Relaxed structures: Pm-3m YbIn(110) on F-43m BP(110)

3 cells of YbIn(110) on 4 of BP(110), with [1-11] along [1-10]; the film is strained by −1.2% and −1.2% in the plane and +0.7% along its normal. The learned potential PET-MAD placed the film on the substrate, for up to three pairs of terminations. DFT then relaxed up to 6 Å on each side of the interface, with the rest of the substrate held and the rest of the film rigid, and the same atoms of each slab alone.

The interface (56 B, 15 In, 56 P and 15 Yb atoms), relaxed in r2SCAN+rVV10:
142
Lattice="6.4021 0 0 0 9.0539 0 0 0 48" pbc="T T F"
P 0.001 1.087 6.799
P 3.201 1.087 6.799
P 0.001 5.614 6.799
P 3.201 5.614 6.799
B 1.602 2.029 7.27
B 4.803 2.029 7.27
B 1.602 6.556 7.27
B 4.803 6.556 7.27
B 0 0.004 8.518
B 3.201 0.004 8.518
P 1.601 3.427 8.541
P 4.802 3.427 8.541
B 0 4.531 8.518
B 3.201 4.531 8.518
P 1.601 7.954 8.541
P 4.802 7.954 8.541
P 0.001 1.128 10.138
P 3.202 1.128 10.138
P 0.001 5.655 10.138
P 3.202 5.655 10.138
B 1.602 2.262 10.151
B 4.803 2.262 10.151
B 1.602 6.789 10.151
B 4.803 6.789 10.151
B 0 0 11.745
B 3.201 0 11.745
P 1.601 3.395 11.745
P 4.802 3.395 11.745
B 0 4.527 11.745
B 3.201 4.527 11.745
P 1.601 7.922 11.745
P 4.802 7.922 11.745
P 0 1.132 13.345
P 3.201 1.132 13.345
B 1.601 2.264 13.345
B 4.802 2.264 13.345
P 0 5.659 13.345
P 3.201 5.659 13.345
B 1.601 6.79 13.345
B 4.802 6.79 13.345
B 0 0 14.946
B 3.201 0 14.946
P 1.601 3.395 14.946
P 4.802 3.395 14.946
B 0 4.527 14.946
B 3.201 4.527 14.946
P 1.601 7.922 14.946
P 4.802 7.922 14.946
P 0 1.132 16.546
P 3.201 1.132 16.546
B 1.601 2.264 16.546
B 4.802 2.264 16.546
P 0 5.659 16.546
P 3.201 5.659 16.546
B 1.601 6.79 16.546
B 4.802 6.79 16.546
B 0 0 18.147
B 3.201 0 18.147
P 1.601 3.395 18.147
P 4.802 3.395 18.147
B 0 4.527 18.147
B 3.201 4.527 18.147
P 1.601 7.922 18.147
P 4.802 7.922 18.147
P 0 1.132 19.747
P 3.201 1.132 19.747
B 1.601 2.264 19.747
B 4.802 2.264 19.747
P 0 5.659 19.747
P 3.201 5.659 19.747
B 1.601 6.79 19.747
B 4.802 6.79 19.747
B 0 0 21.348
B 3.201 0 21.348
P 1.601 3.395 21.348
P 4.802 3.395 21.348
B 0 4.527 21.348
B 3.201 4.527 21.348
P 1.601 7.922 21.348
P 4.802 7.922 21.348
B 1.602 2.261 22.94
B 4.801 2.263 22.95
B 1.603 6.795 22.947
P 3.204 1.13 22.964
P 6.399 1.129 22.952
P 0 5.661 22.95
P 3.2 5.66 22.957
B 4.799 6.791 22.956
P 1.604 3.387 24.536
B 0.003 4.524 24.545
P 1.605 7.929 24.549
B 3.209 0.005 24.584
P 4.801 3.4 24.551
B 3.201 4.527 24.563
P 4.794 7.914 24.572
B 6.391 9.045 24.553
B 1.595 2.226 26.098
P 0.005 5.672 26.143
B 1.597 6.786 26.127
P 3.209 1.135 26.226
P 6.398 1.127 26.154
B 4.806 2.275 26.151
P 3.192 5.646 26.193
B 4.806 6.773 26.177
B 0.012 0.034 27.739
P 1.532 3.333 27.669
B 0.045 4.563 27.711
P 1.615 7.935 27.706
P 4.822 3.45 27.773
B 3.126 4.481 27.788
P 4.851 7.914 27.818
B 3.219 9.009 27.803
In 1.676 5.638 29.434
In 6.125 1.942 29.559
Yb 4.829 5.544 29.711
Yb 2.967 2.523 29.834
Yb 0.466 8.261 30.161
In 3.642 8.649 30.23
Yb 0.624 3.923 32.391
In 1.86 0.919 32.577
Yb 5.065 0.984 32.608
In 3.848 3.937 32.572
Yb 2.602 6.85 32.566
In 5.783 6.865 32.689
Yb 2.659 2.458 35.239
In 5.86 2.458 35.239
In 1.592 5.476 35.239
Yb 4.793 5.476 35.239
Yb 0.525 8.494 35.239
In 3.726 8.494 35.239
Yb 4.793 0.948 37.863
Yb 0.525 3.966 37.863
Yb 2.659 6.984 37.863
In 1.593 0.949 38.254
In 3.727 3.967 38.254
In 5.861 6.985 38.254
In 5.88 2.439 40.544
In 1.612 5.457 40.544
In 3.746 8.475 40.544
Yb 2.676 2.444 41.011
Yb 4.81 5.462 41.011
Yb 0.542 8.48 41.011

The strained slab of Pm-3m YbIn(110) alone (15 In and 15 Yb atoms), relaxed in r2SCAN+rVV10:
30
Lattice="6.4021 0 0 0 9.0539 0 0 0 25.6" pbc="T T F"
Yb 2.818 2.372 7.38
Yb 4.949 5.39 7.382
Yb 0.67 8.409 7.388
In 6.027 2.372 7.495
In 1.756 5.387 7.495
In 3.879 8.397 7.498
In 1.623 0.954 10.05
In 3.755 3.971 10.05
In 5.88 6.986 10.054
Yb 4.829 0.949 10.159
Yb 0.559 3.968 10.164
Yb 2.685 6.985 10.166
Yb 2.728 2.432 12.784
In 5.929 2.432 12.784
In 1.661 5.45 12.784
Yb 4.862 5.45 12.784
Yb 0.594 8.468 12.784
In 3.795 8.468 12.784
Yb 4.862 0.922 15.408
Yb 0.594 3.94 15.408
Yb 2.728 6.958 15.408
In 1.662 0.923 15.799
In 3.796 3.941 15.799
In 5.93 6.959 15.799
In 5.949 2.413 18.088
In 1.681 5.431 18.088
In 3.815 8.449 18.088
Yb 2.745 2.417 18.556
Yb 4.879 5.435 18.556
Yb 0.611 8.453 18.556
